Relaxed point defects in ScPS4 (P-1)

Each is one defect in a periodic cell, named by the atoms that it adds and removes. Nearby atoms may have rearranged, and its site needn't be the most stable one. Unless it was free, the lattice is the bulk crystal's, which may come from another functional.

One S vacancy (P12S47Sc12), relaxed in r2SCAN+rVV10:
71
Lattice="6.9923 5.9133 -6.6377 14.3361 12.7095 0.0478 25.4144 5.3994 -13.3314" pbc="T T T"
S 31.906 11.259 -18.268
S 38.989 17.625 -18.242
S 29.639 9.91 -15.775
S 36.76 16.295 -15.711
S 26.89 11.843 -15.004
S 34.033 18.141 -14.962
S 26.612 8.722 -14.774
P 28.039 10.179 -14.592
P 35.085 16.321 -14.491
S 30.233 13.023 -14.114
S 37.428 19.456 -13.943
Sc 31.109 10.467 -13.783
Sc 24.899 10.493 -13.75
Sc 38.151 16.85 -13.739
Sc 32.044 17.065 -13.745
Sc 27.87 13.026 -12.864
Sc 35.024 19.303 -12.858
S 28.698 10.402 -12.652
S 22.482 10.446 -12.649
S 29.692 16.871 -12.596
S 35.844 16.78 -12.549
S 32.516 14.771 -12.355
P 30.968 13.384 -12.242
P 23.744 6.988 -12.048
P 24.733 13.347 -12.004
P 31.891 19.77 -11.953
S 25.171 8.462 -11.894
S 19.019 8.474 -11.843
S 26.17 14.803 -11.814
S 25.896 11.69 -11.612
S 32.985 18.068 -11.544
S 29.446 13.796 -11.005
S 22.141 7.267 -10.883
S 15.943 7.317 -10.836
S 23.131 13.575 -10.823
S 17.461 10.45 -9.073
S 23.642 10.412 -9.077
S 30.78 16.765 -9.08
S 24.567 16.762 -9.032
S 13.682 5.957 -8.349
S 20.864 12.311 -8.313
S 14.405 9.246 -8.151
S 27.755 15.533 -8.082
S 20.626 9.193 -8.043
S 21.527 15.582 -8.026
P 14.834 4.291 -7.949
P 15.841 10.681 -7.917
P 22.039 10.672 -7.885
P 22.961 17.036 -7.854
S 10.882 7.241 -7.302
S 17.094 7.231 -7.31
S 24.246 13.679 -7.268
S 17.997 13.603 -7.204
Sc 11.712 4.601 -7.079
Sc 18.907 10.942 -7.028
Sc 8.459 7.187 -6.197
Sc 14.674 7.159 -6.227
Sc 21.829 13.571 -6.18
S 9.295 4.562 -5.97
Sc 15.726 13.28 -5.988
S 16.473 10.763 -5.942
P 11.539 7.489 -5.371
P 18.713 13.829 -5.276
S 12.98 8.951 -5.228
S 20.108 15.308 -5.131
S 12.698 5.836 -4.95
S 19.882 12.17 -4.919
S 9.944 7.751 -4.187
S 17.142 14.027 -4.042
S 7.754 6.486 -1.61
S 14.831 12.781 -1.647
